Relaxed surfaces of Sn4Au3Mn (P3m1)

Miller indices refer to the conventional cell with roughly a = 4.4 Å, c = 11.0 Å. A slab's termination, or an adsorbate's site, needn't be the most stable one. Unless it was free, the lattice is the bulk crystal's, which may come from another functional.

A (0001) slab (3 Au, 1 Mn and 4 Sn atoms, net moment 4.4 μB), relaxed in RPBE with the first 3 atoms held:
8
Lattice="4.5557 0 0 -2.2778 3.9453 0 0 0 23.1568" pbc="T T F"
Sn 2.278 1.315 9.814
Au 0 0 11.316
Sn 0 2.63 12.321
Sn 0 2.63 7.307
Au 0 0 8.327
Mn 0 0 14.19
Au 0 2.63 15.097
Sn 2.278 1.315 15.88

A (0001) slab (3 Au, 1 Mn and 4 Sn atoms, net moment 4.4 μB), relaxed in RPBE with the first 5 atoms held:
8
Lattice="4.5557 0 0 -2.2778 3.9453 0 0 0 23.1568" pbc="T T F"
Sn 2.278 1.315 6.027
Au 0 2.63 6.81
Mn 0 0 7.717
Sn 0 2.63 9.586
Au 0 0 10.591
Sn 2.278 1.315 12.2
Au 0 0 13.599
Sn 0 2.63 14.649

A (0001) slab with H added as an adsorbate (9 Au, 1 H, 3 Mn and 12 Sn atoms, net moment 12.3 μB), relaxed in RPBE with the first 15 atoms held:
25
Lattice="0 7.8907 0 -6.8335 3.9453 0 0 0 23.1568" pbc="T T F"
Sn -4.556 2.63 6.057
Sn 0 2.63 6.057
Sn -2.278 6.576 6.057
Au 0 0 7.077
Au -2.278 3.945 7.077
Au -4.556 7.891 7.077
Sn -2.278 1.315 8.564
Sn -4.556 5.26 8.564
Sn 0 5.26 8.564
Au 0 0 10.066
Au -2.278 3.945 10.066
Au -4.556 7.891 10.066
Sn -4.556 2.63 11.071
Sn 0 2.63 11.071
Sn -2.278 6.576 11.071
Mn -6.825 3.951 12.946
Mn -2.287 3.951 12.946
Mn -4.556 7.88 12.946
Au -0.003 2.632 13.828
Au -2.275 6.577 13.829
Au -4.556 10.518 13.829
Sn -2.278 1.315 14.592
Sn -4.556 5.261 14.648
Sn 0 5.261 14.592
H -4.557 5.261 16.397

A (0001) slab with H added as an adsorbate (9 Au, 1 H, 3 Mn and 12 Sn atoms, net moment 12.3 μB), relaxed in RPBE with the first 15 atoms held:
25
Lattice="0 7.8907 0 -6.8335 3.9453 0 0 0 23.1568" pbc="T T F"
Sn -2.278 1.315 6.027
Sn -4.556 5.26 6.027
Sn 0 5.26 6.027
Au -4.556 2.63 6.81
Au 0 2.63 6.81
Au -2.278 6.576 6.81
Mn 0 0 7.717
Mn -2.278 3.945 7.717
Mn -4.556 7.891 7.717
Sn -4.556 2.63 9.586
Sn 0 2.63 9.586
Sn -2.278 6.576 9.586
Au 0 0 10.591
Au -2.278 3.945 10.591
Au -4.556 7.891 10.591
Sn -4.521 5.24 12.195
Sn 0 5.301 12.195
Sn -2.313 9.185 12.195
Au -2.285 3.95 13.595
Au -4.548 7.895 13.595
Au 0 7.882 13.595
Sn 0 2.63 14.588
Sn -4.556 2.63 14.74
Sn -2.278 6.576 14.74
H 0 2.63 16.358

A (0001) slab (9 Au, 3 Mn and 12 Sn atoms, net moment 12.4 μB), relaxed in RPBE with the first 15 atoms held:
24
Lattice="0 7.8907 0 -6.8335 3.9453 0 0 0 23.1568" pbc="T T F"
Sn -4.556 2.63 6.057
Sn 0 2.63 6.057
Sn -2.278 6.576 6.057
Au 0 0 7.077
Au -2.278 3.945 7.077
Au -4.556 7.891 7.077
Sn -2.278 1.315 8.564
Sn -4.556 5.26 8.564
Sn 0 5.26 8.564
Au 0 0 10.066
Au -2.278 3.945 10.066
Au -4.556 7.891 10.066
Sn -4.556 2.63 11.071
Sn 0 2.63 11.071
Sn -2.278 6.576 11.071
Mn 0.001 0 12.919
Mn -2.279 3.946 12.919
Mn -4.556 7.89 12.919
Au -4.556 2.637 13.838
Au -6.828 6.572 13.838
Au -2.284 6.572 13.838
Sn -2.278 1.315 14.607
Sn -4.556 5.261 14.62
Sn 0 5.261 14.607

A (0001) slab with CO added as an adsorbate (9 Au, 1 C, 3 Mn, 1 O and 12 Sn atoms, net moment 12.5 μB), relaxed in RPBE with the first 15 atoms held:
26
Lattice="0 7.8907 0 -6.8335 3.9453 0 0 0 23.1568" pbc="T T F"
Sn -2.278 1.315 6.027
Sn -4.556 5.26 6.027
Sn 0 5.26 6.027
Au -4.556 2.63 6.81
Au 0 2.63 6.81
Au -2.278 6.576 6.81
Mn 0 0 7.717
Mn -2.278 3.945 7.717
Mn -4.556 7.891 7.717
Sn -4.556 2.63 9.586
Sn 0 2.63 9.586
Sn -2.278 6.576 9.586
Au 0 0 10.591
Au -2.278 3.945 10.591
Au -4.556 7.891 10.591
Sn -2.271 1.311 12.228
Sn -4.55 5.257 12.227
Sn -6.827 9.202 12.228
Au -6.824 3.942 13.589
Au -2.27 3.941 13.587
Au -4.548 7.885 13.589
Sn -4.547 2.626 14.717
Sn -6.827 6.572 14.719
Sn -2.269 6.57 14.717
C -4.9 5.459 18.792
O -5.481 5.795 19.714

A (0001) slab (9 Au, 3 Mn and 12 Sn atoms, net moment 12.5 μB), relaxed in RPBE with the first 15 atoms held:
24
Lattice="0 7.8907 0 -6.8335 3.9453 0 0 0 23.1568" pbc="T T F"
Sn -2.278 1.315 6.027
Sn -4.556 5.26 6.027
Sn 0 5.26 6.027
Au -4.556 2.63 6.81
Au 0 2.63 6.81
Au -2.278 6.576 6.81
Mn 0 0 7.717
Mn -2.278 3.945 7.717
Mn -4.556 7.891 7.717
Sn -4.556 2.63 9.586
Sn 0 2.63 9.586
Sn -2.278 6.576 9.586
Au 0 0 10.591
Au -2.278 3.945 10.591
Au -4.556 7.891 10.591
Sn -2.271 1.311 12.228
Sn -4.55 5.257 12.227
Sn -6.827 9.202 12.228
Au -6.824 3.942 13.589
Au -2.27 3.941 13.587
Au -4.548 7.885 13.589
Sn -4.547 2.626 14.717
Sn -6.827 6.572 14.719
Sn -2.269 6.57 14.717
